Relaxed surfaces of Sc8Te (P-62m)

Miller indices refer to the conventional cell with roughly a = 8.4 Å, c = 3.5 Å. A slab's termination, or an adsorbate's site, needn't be the most stable one. Unless it was free, the lattice is the bulk crystal's, which may come from another functional.

A (11-21) slab (32 Sc and 4 Te atoms), relaxed in r2SCAN+rVV10 with the first 18 atoms held:
36
Lattice="9.1541 0 0 -2.5436 8.7936 0 0 0 24.3693" pbc="T T F"
Te 2.033 2.705 10.156
Sc 0.263 0.35 10.319
Sc 4.897 3.101 10.75
Sc 1.618 5.566 10.75
Sc 4.891 6.507 10.776
Sc 3.536 0.012 11.198
Sc -0.971 3.4 11.198
Sc 6.61 0.675 11.508
Sc -1.188 6.538 11.508
Te 3.389 4.508 12.861
Sc 1.618 2.153 13.025
Sc 6.252 4.905 13.456
Sc 2.974 7.369 13.456
Sc 6.247 8.31 13.482
Sc 4.891 1.815 13.904
Sc 0.384 5.203 13.904
Sc 7.966 2.479 14.214
Sc 0.168 8.341 14.214
Te 0.645 0.858 7.202
Sc 5.591 7.437 7.763
Sc 3.498 1.423 8.054
Sc 0.395 3.756 8.054
Sc 3.539 4.707 8.292
Sc 6.916 1.729 8.549
Sc -0.261 7.124 8.549
Sc 6.717 4.82 8.964
Sc 2.764 7.792 8.964
Sc 2.855 3.798 15.609
Sc 6.827 0.321 16.023
Sc 0.894 1.189 15.965
Te 4.655 6.193 16.036
Sc -1.589 6.648 16.023
Sc 6.069 3.518 16.403
Sc 1.693 6.807 16.403
Sc 3.87 1.14 16.815
Sc 0.019 4.034 16.815

A (10-10) slab (16 Sc and 2 Te atoms), relaxed in r2SCAN+rVV10 with the first 6 atoms held:
18
Lattice="3.5227 0 0 0 8.4491 0 0 0 27.4836" pbc="T T F"
Sc 0 1.857 12.716
Te 1.761 4.225 12.716
Sc 1.761 7.48 12.716
Sc 0 5.409 14.767
Sc 0 0 15.156
Sc 1.761 2.597 15.536
Sc 0 1.089 7.53
Sc 0 4.252 7.723
Sc 1.761 6.844 8.403
Sc 1.761 2.627 9.813
Sc 0 0.036 10.328
Sc 0 5.384 10.648
Sc 1.761 6.821 17.227
Sc 0 4.215 17.593
Sc 0 1.177 18.015
Sc 1.761 3.233 19.932
Sc 0 6.142 19.948
Te 1.761 0.042 20.071

A (30-31) slab (96 Sc and 12 Te atoms), relaxed in r2SCAN+rVV10:
108
Lattice="8.4491 0 0 0 25.7081 0 0 0 26.9318" pbc="T T F"
Te 0.193 1.117 7.279
Sc 5.569 1.644 7.596
Sc 1.814 22.616 7.898
Sc 6.282 9.952 8.137
Sc 7.268 24.519 8.129
Sc 3.4 11.739 8.389
Sc 8.297 20.221 8.359
Sc 2.369 2.815 8.463
Sc 4.168 7.526 8.467
Sc 4.236 24.682 8.534
Sc 6.386 15.253 8.605
Sc 0.134 12.288 8.66
Sc 2.997 19.775 8.671
Sc 7.339 7.042 8.857
Te 4.004 16.96 9.022
Sc 5.6 21.853 9.17
Te 8.38 4.297 9.294
Sc 1.413 9.178 9.279
Sc 0.901 17.247 9.395
Sc 5.232 4.473 9.486
Sc 1.611 25.555 9.795
Sc 7.36 1.677 10.104
Sc 5.919 12.624 10.092
Sc 3.038 14.428 10.12
Sc 6.454 18.484 10.268
Sc 4.315 1.609 10.441
Sc 2.314 5.845 10.394
Sc 8.405 22.923 10.371
Sc 4.22 10.075 10.586
Sc 0.016 14.464 10.694
Sc 3.015 22.713 10.719
Sc 7.324 9.918 10.91
Sc 5.842 24.529 11.099
Sc 0.91 19.964 11.227
Sc 1.609 11.716 11.288
Te 4.179 20.006 11.275
Sc 5.205 7.18 11.387
Te 8.444 7.251 11.495
Sc 1.634 2.728 11.742
Sc 5.816 15.528 11.848
Sc 2.99 17.363 11.953
Sc 7.262 4.604 12.082
Sc 6.537 21.489 12.31
Sc 8.391 17.27 12.428
Sc 8.436 0.106 12.495
Sc 4.204 4.43 12.463
Sc 2.33 8.726 12.488
Sc 4.171 12.984 12.621
Sc 3.058 25.623 12.748
Sc 7.235 12.806 12.998
Sc 5.844 1.8 13.183
Sc 1.581 14.664 13.304
Sc 0.945 22.965 13.363
Te 4.206 22.958 13.355
Sc 5.17 10.162 13.569
Te 8.431 10.169 13.577
Sc 5.806 18.464 13.628
Sc 1.619 5.62 13.749
Sc 3.01 20.322 13.933
Sc 7.283 7.505 14.184
Sc 8.395 20.144 14.31
Sc 4.211 7.313 14.437
Sc 6.554 24.402 14.444
Sc 8.428 2.99 14.469
Sc 4.167 15.858 14.504
Sc 2.313 11.639 14.622
Sc 3.038 2.815 14.85
Sc 7.215 15.765 14.979
Sc 1.592 17.6 15.084
Sc 5.858 4.692 15.19
Te 4.219 0.169 15.437
Sc 0.981 0.24 15.545
Sc 5.834 21.412 15.644
Te 8.404 13.122 15.657
Sc 5.134 13.163 15.704
Sc 1.617 8.599 15.832
Sc 3.099 23.21 16.021
Sc 7.24 10.415 16.213
Sc 4.241 18.664 16.237
Sc 8.445 23.053 16.346
Sc 6.539 1.574 16.538
Sc 0.09 5.811 16.491
Sc 4.181 10.205 16.561
Sc 2.229 14.643 16.663
Sc 3.135 5.743 16.828
Sc 7.263 18.7 16.812
Sc 1.694 20.504 16.84
Sc 5.836 7.573 17.137
Sc 1.007 2.947 17.446
Sc 5.125 15.881 17.537
Te 4.155 3.123 17.638
Sc 5.638 23.95 17.653
Sc 1.376 11.275 17.762
Te 8.228 16.167 17.91
Sc 3.115 0.377 18.075
Sc 7.222 13.352 18.261
Sc 2.162 17.875 18.327
Sc 4.358 20.84 18.272
Sc 0.011 8.445 18.398
Sc 6.593 4.605 18.469
Sc 7.625 21.389 18.542
Sc 8.393 25.602 18.465
Sc 4.072 12.906 18.573
Sc 3.044 8.609 18.803
Sc 2.057 23.176 18.795
Sc 6.038 10.512 19.034
Sc 1.344 5.776 19.335
Te 4.417 6.303 19.653

A (11-20) slab (24 Sc and 3 Te atoms), relaxed in r2SCAN+rVV10 with the first 12 atoms held:
27
Lattice="3.5227 0 0 0 14.6343 0 0 0 26.9149" pbc="T T F"
Sc 1.761 0 11.016
Sc 1.761 4.498 11.675
Sc 1.761 10.137 11.675
Sc 0 7.317 12.415
Sc 0 2.051 13.087
Sc 0 12.584 13.087
Te 1.761 0 14.271
Sc 0 4.878 14.271
Sc 0 9.756 14.271
Sc 1.761 7.317 15.24
Sc 1.761 2.819 15.899
Sc 1.761 11.815 15.899
Sc 1.761 2.787 7.568
Sc 1.761 11.848 7.568
Sc 0 0 8.216
Sc 0 5.187 8.897
Sc 0 9.448 8.897
Te 1.761 7.317 9.992
Sc 0 2.418 10.085
Sc 0 12.217 10.085
Sc 0 0 16.625
Sc 0 5.342 17.265
Sc 0 9.293 17.265
Te 1.761 7.317 18.419
Sc 0 2.441 18.506
Sc 0 12.194 18.506
Sc 1.761 0 19.302

A (21-31) slab (40 Sc and 5 Te atoms), relaxed in r2SCAN+rVV10 with the first 16 atoms held:
45
Lattice="9.1541 0 0 -1.188 10.9368 0 0 0 25.8736" pbc="T T F"
Sc 2.974 8.96 10.928
Te 3.389 6.041 11.059
Sc 0.168 10.09 11.422
Sc 6.252 6.572 11.537
Sc 1.618 3.8 11.801
Sc 0.384 6.973 11.898
Sc 4.891 3.69 12.736
Sc 8.791 1.358 12.896
Sc 7.966 4.41 12.872
Sc 5.518 0.44 13.103
Te 4.745 8.458 13.235
Sc 2.711 1.569 13.597
Sc 7.608 8.989 13.713
Sc 2.974 6.216 13.976
Sc 1.74 9.389 14.073
Sc 6.247 6.106 14.911
Sc 7.158 9.915 7.72
Sc 1.229 9.71 8.519
Sc 5.603 0.131 8.693
Te 1.892 3.446 8.734
Sc 4.837 7.716 8.725
Sc 1.702 6.448 8.792
Sc 4.791 4.128 9.361
Sc 8.058 7.738 9.399
Sc 0.183 1.274 9.59
Sc 8.234 4.626 9.748
Sc 3.518 1.304 10.612
Sc 6.639 2.068 10.804
Sc 6.197 9.822 10.803
Sc 0.133 6.815 15.016
Sc 1.031 3.807 15.121
Sc 6.964 2.807 15.267
Sc 4.142 3.877 15.72
Te 6.035 10.823 15.657
Sc 0.939 0.485 15.872
Sc 4.314 0.756 16.15
Sc 4.225 8.454 16.085
Sc 7.427 8.41 16.901
Sc 2.25 6.011 17.023
Sc 1.416 9.122 17.198
Sc 8.147 5.247 17.34
Te 8.743 2.463 17.897
Sc 2.487 2.704 17.869
Sc 5.198 6.104 17.889
Sc 5.802 3.031 18.175

A (21-30) slab (32 Sc and 4 Te atoms), relaxed in r2SCAN+rVV10 with the first 13 atoms held:
36
Lattice="3.5227 0 0 0 22.3543 0 0 0 26.5969" pbc="T T F"
Sc 0 11.177 11.772
Sc 1.761 19.044 11.916
Sc 0 3.387 12.065
Sc 0 6.387 12.694
Sc 0 21.714 12.841
Sc 1.761 13.506 12.981
Sc 1.761 8.965 13.184
Sc 0 16.415 13.175
Te 1.761 1.597 13.616
Sc 0 19.161 14.537
Sc 1.761 4.673 14.681
Sc 0 11.37 14.831
Sc 0 14.371 15.459
Sc 1.761 19.913 7.608
Sc 0 0.294 7.696
Sc 0 3.229 8.915
Sc 1.761 11.06 9.226
Sc 0 17.829 9.358
Sc 0 20.791 10
Sc 0 13.662 10.102
Sc 1.761 5.476 10.334
Sc 1.761 1.041 10.38
Sc 0 8.475 10.409
Te 1.761 15.944 10.81
Sc 0 7.45 15.566
Sc 1.761 21.492 15.805
Sc 0 2.04 15.939
Sc 1.761 16.932 15.959
Te 1.761 9.645 16.419
Sc 0 4.807 17.311
Sc 1.761 12.603 17.299
Sc 0 19.233 17.597
Sc 0 15.323 18.284
Sc 0 22.349 18.27
Sc 1.761 2.557 18.561
Te 1.761 17.461 19.083

A (20-21) slab (40 Sc and 5 Te atoms), relaxed in r2SCAN+rVV10 with the first 15 atoms held:
45
Lattice="8.4491 0 0 4.2246 10.1577 0 0 0 26.9013" pbc="T T F"
Sc 10.817 7.33 11.838
Sc 10.077 4.077 12.525
Sc 8.449 1.373 12.684
Sc 3.041 1.093 12.954
Sc 5.194 8.552 13.107
Te 8.449 8.552 13.107
Sc 7.265 5.853 13.261
Sc 4.225 5.573 13.53
Sc 5.852 2.868 13.689
Sc 10.817 9.773 14.376
Sc 10.077 6.521 15.063
Sc 8.449 3.816 15.222
Sc 3.041 3.536 15.491
Sc 0.969 0.837 15.645
Te 4.225 0.837 15.645
Te 8.365 3.504 7.73
Sc 4.143 6.988 7.694
Sc 6.156 9.298 7.668
Sc 7.311 6.323 7.925
Sc 7.363 0.853 8.187
Sc 5.299 3.877 8.158
Sc 4.301 0.907 8.712
Sc 9.86 8.239 8.799
Sc 2.279 4.87 9.201
Sc 1.622 1.62 9.956
Sc 4.213 9.124 10.157
Sc 5.188 6.068 10.457
Sc 7.254 8.814 10.471
Sc 7.269 3.38 10.593
Te 8.456 6.069 10.557
Sc 4.211 3.2 11.013
Sc 5.853 0.372 11.179
Sc 7.246 8.278 15.742
Sc 4.205 8.004 16.066
Sc 5.823 5.361 16.297
Sc 6.56 2.041 16.914
Sc 9.915 8.883 17.423
Sc 8.463 6.07 17.558
Sc 9.49 3.069 18.043
Sc 3.114 6.042 18.023
Sc 3.085 0.522 18.261
Sc 8.361 0.134 18.523
Te 4.057 3.341 18.486
Sc 6.075 7.65 18.557
Sc 6.739 4.198 19.244

A (31-40) slab (48 Sc and 6 Te atoms), relaxed in r2SCAN+rVV10 with the first 27 atoms held:
54
Lattice="3.5227 0 0 0 30.4638 0 0 0 29.2549" pbc="T T F"
Sc 1.761 23.702 11.658
Sc 0 3.515 12.08
Sc 0 14.105 12.188
Te 1.761 16.404 12.756
Sc 0 8.859 13.002
Sc 1.761 5.944 13.073
Sc 0 26.247 13.079
Sc 0 29.292 13.433
Sc 1.761 19.564 13.538
Sc 1.761 1.44 13.687
Sc 0 11.717 14.109
Sc 0 22.307 14.217
Te 1.761 24.605 14.786
Sc 0 17.06 15.031
Sc 0 3.985 15.109
Sc 1.761 14.146 15.102
Sc 0 7.03 15.462
Sc 1.761 27.766 15.568
Sc 1.761 9.642 15.717
Sc 0 19.919 16.139
Sc 0 0.045 16.246
Te 1.761 2.343 16.815
Sc 0 12.187 17.138
Sc 1.761 22.348 17.132
Sc 0 25.262 17.061
Sc 0 15.232 17.492
Sc 1.761 5.504 17.597
Sc 1.761 25.53 7.594
Sc 0 28.247 8.248
Te 1.761 0.098 8.674
Sc 0 22.965 8.962
Sc 1.761 20.084 9.119
Sc 1.761 3.126 9.575
Sc 0 25.808 10.096
Sc 0 5.952 10.266
Te 1.761 8.255 10.723
Sc 0 0.676 10.945
Sc 1.761 28.232 11.047
Sc 0 18.134 11.065
Sc 0 21.123 11.431
Sc 1.761 11.293 11.597
Sc 1.761 17.894 17.595
Sc 0 28.171 18.123
Sc 0 8.323 18.208
Te 1.761 10.549 18.752
Sc 0 2.989 19.093
Sc 0 20.336 19.061
Sc 1.761 0.096 19.216
Sc 0 23.421 19.581
Sc 1.761 26.108 19.595
Sc 0 5.866 20.207
Sc 0 28.506 21.078
Sc 0 1.15 21.613
Sc 1.761 3.724 21.656

A (21-31) slab (40 Sc and 5 Te atoms), relaxed in r2SCAN+rVV10 with the first 18 atoms held:
45
Lattice="9.1541 0 0 -1.188 10.9368 0 0 0 24.9385" pbc="T T F"
Sc 0.168 10.09 10.487
Sc 6.252 6.572 10.602
Sc 1.618 3.8 10.866
Sc 0.384 6.973 10.962
Sc 4.891 3.69 11.801
Sc 7.966 4.41 11.937
Sc 8.791 1.358 11.96
Sc 5.518 0.44 12.168
Te 4.745 8.458 12.3
Sc 2.711 1.569 12.662
Sc 7.608 8.989 12.778
Sc 2.974 6.216 13.041
Sc 1.74 9.389 13.138
Sc 6.247 6.106 13.976
Sc 0.992 3.775 14.136
Sc 0.168 6.826 14.112
Sc 6.873 2.857 14.343
Te 6.1 10.875 14.475
Sc 1.506 9.624 7.585
Sc 5.794 0.169 7.778
Te 1.821 3.39 7.813
Sc 4.667 7.615 7.844
Sc 1.67 6.427 7.904
Sc 4.757 4.106 8.391
Sc 8.017 7.959 8.355
Sc 0.101 1.174 8.609
Sc 8.203 4.674 8.805
Sc 3.506 1.283 9.627
Sc 6.62 2.101 9.896
Sc 6.186 9.851 9.943
Sc 3.044 9.022 10.006
Te 3.403 6.006 10.12
Sc 4.051 3.945 14.813
Sc 0.947 0.461 14.95
Sc 4.315 0.849 15.246
Sc 4.31 8.588 15.171
Sc 7.494 8.454 15.977
Sc 2.284 6.057 16.15
Sc 8.188 5.155 16.417
Sc 1.59 9.275 16.362
Sc 2.296 2.628 16.948
Sc 5.302 6.346 16.942
Te 8.481 2.291 17.107
Sc 5.331 10.794 17.234
Sc 5.63 3.105 17.257

A (10-10) slab (32 Sc and 4 Te atoms), relaxed in r2SCAN+rVV10:
36
Lattice="3.5227 0 0 0 16.8983 0 0 0 29.5343" pbc="T T F"
Te 1.761 16.773 7.488
Sc 1.761 11.702 7.603
Sc 0 14.49 7.584
Sc 0 1.076 9.452
Sc 0 9.676 9.532
Sc 0 4.252 9.771
Sc 0 12.662 9.964
Sc 1.761 15.264 10.285
Sc 1.761 6.848 10.402
Sc 1.761 2.652 11.855
Sc 1.761 11.056 11.984
Sc 0 0.046 12.332
Sc 0 8.463 12.362
Sc 0 5.397 12.676
Sc 0 13.882 12.748
Sc 0 1.908 14.767
Te 1.761 4.259 14.767
Sc 1.761 7.462 14.767
Sc 0 10.314 14.767
Te 1.761 12.677 14.767
Sc 1.761 15.968 14.767
Sc 0 13.882 16.787
Sc 0 5.397 16.858
Sc 0 0.046 17.202
Sc 0 8.463 17.173
Sc 1.761 11.056 17.55
Sc 1.761 2.652 17.679
Sc 1.761 6.848 19.133
Sc 1.761 15.264 19.249
Sc 0 12.662 19.57
Sc 0 4.252 19.764
Sc 0 9.676 20.002
Sc 0 1.076 20.082
Sc 1.761 11.702 21.931
Sc 0 14.49 21.95
Te 1.761 16.773 22.046

A (30-31) slab (48 Sc and 6 Te atoms), relaxed in r2SCAN+rVV10 with the first 21 atoms held:
54
Lattice="8.4491 0 0 4.2246 12.854 0 0 0 26.6191" pbc="T T F"
Sc 10.077 11.742 11.148
Sc 5.194 7.241 11.461
Te 8.449 7.241 11.461
Sc 1.628 2.739 11.773
Sc 7.265 4.625 12.144
Sc 8.449 0.119 12.463
Sc 4.225 4.404 12.463
Sc 10.817 8.689 12.463
Sc 7.265 12.752 12.783
Sc 5.852 1.784 13.153
Sc 5.194 10.137 13.466
Te 8.449 10.137 13.466
Sc 10.077 5.636 13.779
Sc 7.265 7.521 14.149
Sc 8.449 3.016 14.469
Sc 4.225 7.3 14.469
Sc 10.817 11.585 14.469
Sc 3.041 2.795 14.788
Sc 5.852 4.68 15.159
Sc 0.969 0.179 15.471
Te 4.225 0.179 15.471
Te 8.625 1.125 7.29
Sc 5.546 1.609 7.621
Sc 6.024 9.77 7.983
Sc 11.513 11.661 8.18
Sc 2.366 2.85 8.473
Sc 4.147 7.328 8.499
Sc 8.488 11.769 8.575
Sc 7.293 6.997 8.835
Te 8.357 4.279 9.329
Sc 9.89 8.994 9.29
Sc 5.237 4.418 9.5
Sc 5.852 12.7 9.769
Sc 7.343 1.679 10.111
Sc 2.3 5.774 10.436
Sc 4.286 1.596 10.457
Sc 4.197 10.104 10.461
Sc 7.258 9.904 10.811
Sc 10.073 8.555 15.759
Sc 7.322 10.365 16.13
Sc 8.483 5.776 16.343
Sc 4.229 10.182 16.42
Sc 6.521 1.637 16.557
Sc 3.061 5.805 16.9
Sc 5.927 7.62 17.012
Sc 0.973 2.915 17.451
Te 4.1 3.213 17.724
Sc 9.87 11.126 17.721
Sc 3.097 0.41 18.093
Sc 6.443 4.896 18.382
Sc 8.583 7.995 18.37
Sc 12.632 12.751 18.436
Sc 3.375 8.546 18.63
Sc 6.284 10.349 18.897

A (10-11) slab (32 Sc and 4 Te atoms), relaxed in r2SCAN+rVV10 with the first 14 atoms held:
36
Lattice="8.4491 0 0 4.2246 8.121 0 0 0 27.0706" pbc="T T F"
Sc 10.077 6.361 11.352
Sc 7.265 1.208 11.878
Sc 4.225 0.859 12.046
Sc 5.194 3.82 12.575
Te 8.449 3.82 12.575
Sc 4.225 6.782 13.104
Sc 7.265 6.432 13.273
Sc 1.628 1.28 13.798
Sc 10.817 4.584 14.162
Sc 10.077 7.889 14.526
Sc 7.265 2.737 15.052
Sc 4.225 2.387 15.22
Sc 5.194 5.348 15.749
Te 8.449 5.348 15.749
Sc 5.911 6.199 7.818
Sc 2.394 1.469 8.032
Sc 10.096 4.879 8.349
Sc 11.614 7.879 8.831
Te 8.286 2.523 8.92
Sc 8.531 7.558 9.093
Sc 5.191 2.5 9.391
Sc 4.15 5.302 10.104
Sc 7.289 4.966 10.206
Sc 5.863 7.794 10.567
Sc 2.274 3.005 10.932
Sc 8.45 0.132 16.203
Sc 7.271 7.93 16.458
Sc 1.573 2.746 16.829
Sc 10.747 6.183 17.421
Sc 5.764 1.255 17.539
Sc 4.283 3.85 18.229
Sc 7.35 4.267 18.184
Sc 5.347 6.805 18.757
Sc 8.219 1.384 19.18
Te 8.416 6.989 19.18
Sc 2.823 1.347 19.4

A (31-40) slab (48 Sc and 6 Te atoms), relaxed in r2SCAN+rVV10 with the first 22 atoms held:
54
Lattice="3.5227 0 0 0 30.4638 0 0 0 26.8309" pbc="T T F"
Te 1.761 24.605 11.263
Sc 0 17.06 11.509
Sc 0 3.985 11.586
Sc 1.761 14.146 11.58
Sc 0 7.03 11.94
Sc 1.761 27.766 12.045
Sc 1.761 9.642 12.194
Sc 0 19.919 12.616
Sc 0 0.045 12.724
Te 1.761 2.343 13.293
Sc 0 25.262 13.538
Sc 0 12.187 13.616
Sc 1.761 22.348 13.609
Sc 0 15.232 13.969
Sc 1.761 5.504 14.075
Sc 1.761 17.844 14.224
Sc 0 28.12 14.646
Sc 0 8.247 14.753
Te 1.761 10.545 15.322
Sc 1.761 0.086 15.639
Sc 0 3 15.568
Sc 0 20.389 15.645
Sc 0 0.405 7.505
Sc 1.761 28.022 7.673
Sc 0 21.325 7.754
Sc 0 18.161 7.893
Sc 1.761 11.352 8.102
Sc 1.761 23.988 8.24
Sc 0 3.49 8.461
Sc 0 14.002 8.722
Te 1.761 16.319 9.231
Sc 0 8.888 9.479
Sc 0 26.264 9.647
Sc 1.761 5.888 9.659
Sc 1.761 19.667 9.972
Sc 0 29.292 9.955
Sc 1.761 1.458 10.103
Sc 0 11.694 10.637
Sc 0 22.366 10.608
Sc 0 23.385 15.979
Sc 1.761 13.69 16.144
Sc 1.761 26.011 16.256
Sc 0 5.888 16.59
Sc 0 16.534 16.745
Te 1.761 18.806 17.377
Sc 1.761 8.298 17.58
Sc 0 11.055 17.562
Sc 0 28.48 17.668
Sc 1.761 21.829 18
Sc 0 1.21 18.057
Sc 1.761 3.867 18.13
Sc 0 14.019 18.582
Sc 0 24.628 18.704
Te 1.761 26.837 19.301

A (10-11) slab (64 Sc and 8 Te atoms), relaxed in r2SCAN+rVV10:
72
Lattice="8.4491 0 0 0 16.242 0 0 0 27.5961" pbc="T T F"
Te 8.365 0.304 7.261
Sc 5.301 0.591 7.815
Sc 7.872 13.534 7.987
Sc 7.399 3.106 8.127
Sc 4.203 3.968 8.119
Sc 2.025 11.712 8.546
Sc 2.044 14.764 8.663
Sc 6.275 6.21 8.829
Sc 2.306 1.651 9.02
Sc 7.113 10.286 9.047
Sc 5.366 13.193 9.412
Sc 1.452 4.836 9.554
Sc 3.224 7.732 9.81
Sc 7.299 15.946 10.003
Sc 0.14 7.613 10.231
Te 4.276 10.454 10.189
Sc 4.187 15.82 10.394
Sc 5.261 2.339 10.501
Te 0.012 2.305 10.652
Sc 1.024 10.405 10.963
Sc 0.006 13.305 11.014
Sc 4.262 5.288 11.126
Sc 7.305 4.936 11.405
Sc 3.022 13.051 11.358
Sc 5.974 7.877 11.63
Sc 1.586 16.053 11.885
Sc 2.388 3.1 12.214
Sc 6.558 11.158 12.187
Sc 1.658 6.337 12.484
Sc 5.849 14.459 12.629
Sc 3.125 9.302 12.956
Sc 7.261 1.216 13.129
Sc 4.238 0.922 13.336
Sc 0.054 8.941 13.4
Sc 0.977 11.865 13.699
Te 4.231 11.904 13.733
Te 0.006 3.857 13.863
Sc 5.202 3.896 13.897
Sc 4.279 6.82 14.196
Sc 0.013 14.839 14.26
Sc 3.036 14.546 14.467
Sc 7.35 6.459 14.641
Sc 1.624 1.302 14.967
Sc 5.882 9.424 15.112
Sc 2.333 4.604 15.41
Sc 6.613 12.661 15.382
Sc 5.811 15.951 15.711
Sc 1.75 7.885 15.966
Sc 7.247 2.711 16.238
Sc 3.08 10.826 16.191
Sc 0.037 10.474 16.47
Sc 4.231 2.457 16.582
Sc 5.249 5.356 16.633
Te 4.237 13.456 16.944
Sc 1.037 13.422 17.095
Sc 8.412 16.183 17.202
Te 0.051 5.307 17.407
Sc 4.365 8.149 17.365
Sc 3.075 16.057 17.593
Sc 7.448 8.03 17.787
Sc 5.676 10.925 18.042
Sc 1.141 2.568 18.184
Sc 2.888 5.475 18.549
Sc 6.53 14.11 18.576
Sc 2.051 9.552 18.767
Sc 6.269 0.997 18.933
Sc 6.25 4.05 19.05
Sc 8.427 11.794 19.477
Sc 3.174 12.655 19.469
Sc 3.648 2.228 19.609
Sc 1.076 15.171 19.782
Te 4.14 15.458 20.335

A (0001) slab (24 Sc and 3 Te atoms), relaxed in r2SCAN+rVV10 with the first 9 atoms held:
27
Lattice="8.4491 0 0 -4.2246 7.3172 0 0 0 23.7068" pbc="T T F"
Sc 2.368 0 10.973
Sc -1.184 2.051 10.973
Sc 4.225 2.439 10.973
Sc 0 4.878 10.973
Sc 3.041 5.266 10.973
Te 0 0 12.734
Sc 5.194 0 12.734
Sc 1.628 2.819 12.734
Sc -2.597 4.498 12.734
Sc 2.415 0 7.636
Sc -1.207 2.091 7.636
Sc 4.225 2.439 7.599
Sc 0 4.878 7.599
Sc 3.017 5.226 7.636
Te 0 0 9.154
Sc 5.237 0 9.221
Sc 1.606 2.782 9.221
Sc -2.618 4.535 9.221
Sc 4.225 2.439 14.332
Sc 0 4.878 14.332
Sc 2.287 0 14.508
Sc -1.144 1.981 14.508
Sc 3.081 5.336 14.508
Sc 5.231 0 16.096
Sc 1.609 2.787 16.096
Sc -2.616 4.53 16.096
Te 0 0 16.562
